Relaxed structures: R-3m PdCoO2(01-12) on P21/c HfO2(11-1)

5 cells of PdCoO2(01-12) on 2 of HfO2(11-1), with [20-2-1] along [101]; the film is strained by +3.1% and −2.1% in the plane and −0.1% along its normal. The learned potential PET-MAD placed the film on the substrate, for up to three pairs of terminations. DFT then relaxed up to 6 Å on each side of the interface, with the rest of the substrate held and the rest of the film rigid, and the same atoms of each slab alone.

The strained slab of R-3m PdCoO2(01-12) alone (25 Co, 50 O and 25 Pd atoms), relaxed in r2SCAN+rVV10:
100
Lattice="6.7011 0 0 -0.268 13.0119 0 0 0 24" pbc="T T F"
O 5.273 0.896 6.795
O 6.559 3.498 6.795
O 1.144 6.101 6.795
O 2.431 8.703 6.795
O 3.718 11.306 6.795
Co 0.128 1.748 7.337
Co 1.414 4.35 7.337
Co 2.701 6.952 7.337
Co 3.988 9.555 7.337
Co 5.274 12.157 7.337
Pd 3.59 1.698 7.381
Pd 4.876 4.3 7.381
Pd 6.163 6.902 7.381
Pd 0.749 9.505 7.381
Pd 2.035 12.107 7.381
O 1.825 2.532 7.819
O 3.111 5.134 7.819
O 4.398 7.736 7.819
O 5.684 10.339 7.82
O 0.27 12.941 7.819
O 6.465 1.929 9.132
O 1.051 4.531 9.132
O 2.337 7.133 9.132
O 3.624 9.736 9.132
O 4.911 12.338 9.132
Co 0.109 0.142 9.645
Co 1.395 2.744 9.645
Co 2.682 5.346 9.645
Co 3.968 7.949 9.645
Co 5.255 10.551 9.645
Pd 3.459 0.142 9.669
Pd 4.746 2.745 9.669
Pd 6.033 5.347 9.669
Pd 0.618 7.949 9.669
Pd 1.905 10.552 9.669
O 1.738 0.958 10.188
O 3.025 3.56 10.188
O 4.311 6.163 10.188
O 5.598 8.765 10.188
O 0.184 11.367 10.188
O 6.356 0.367 11.469
O 0.941 2.969 11.469
O 2.228 5.572 11.469
O 3.514 8.174 11.469
O 4.801 10.776 11.469
Co 1.284 1.183 12.002
Pd 4.635 1.184 12
Co 2.57 3.785 12.002
Pd 5.922 3.787 12
Pd 0.507 6.389 12
Co 3.857 6.387 12.002
Pd 1.794 8.991 12
Co 5.144 8.99 12.002
Pd 3.081 11.594 12
Co 6.43 11.592 12.002
O 2.913 1.999 12.533
O 4.2 4.602 12.533
O 5.487 7.204 12.533
O 0.072 9.806 12.533
O 1.359 12.409 12.533
O 0.83 1.408 13.814
O 2.117 4.01 13.814
O 3.404 6.612 13.814
O 4.69 9.215 13.814
O 5.977 11.817 13.814
Pd 5.808 2.222 14.328
Pd 0.394 4.825 14.328
Pd 1.68 7.427 14.328
Pd 2.967 10.029 14.328
Pd 4.253 12.632 14.328
Co 2.457 2.226 14.358
Co 3.743 4.828 14.358
Co 5.03 7.431 14.358
Co 6.316 10.033 14.358
Co 0.902 12.636 14.358
O 2.798 0.44 14.871
O 4.085 3.043 14.871
O 5.371 5.645 14.871
O -0.043 8.247 14.871
O 1.243 10.85 14.871
O 2.028 2.438 16.201
O 3.315 5.04 16.201
O 4.601 7.643 16.201
O 5.888 10.245 16.201
O 0.473 12.848 16.201
Pd 5.669 0.672 16.622
Pd 0.254 3.275 16.622
Pd 1.541 5.877 16.622
Pd 2.827 8.479 16.622
Pd 4.114 11.082 16.622
Co 2.442 0.619 16.667
Co 3.728 3.221 16.667
Co 5.015 5.824 16.667
Co 6.302 8.426 16.667
Co 0.887 11.029 16.667
O 3.99 1.476 17.216
O 5.276 4.078 17.216
O -0.138 6.68 17.216
O 1.148 9.283 17.216
O 2.435 11.885 17.216
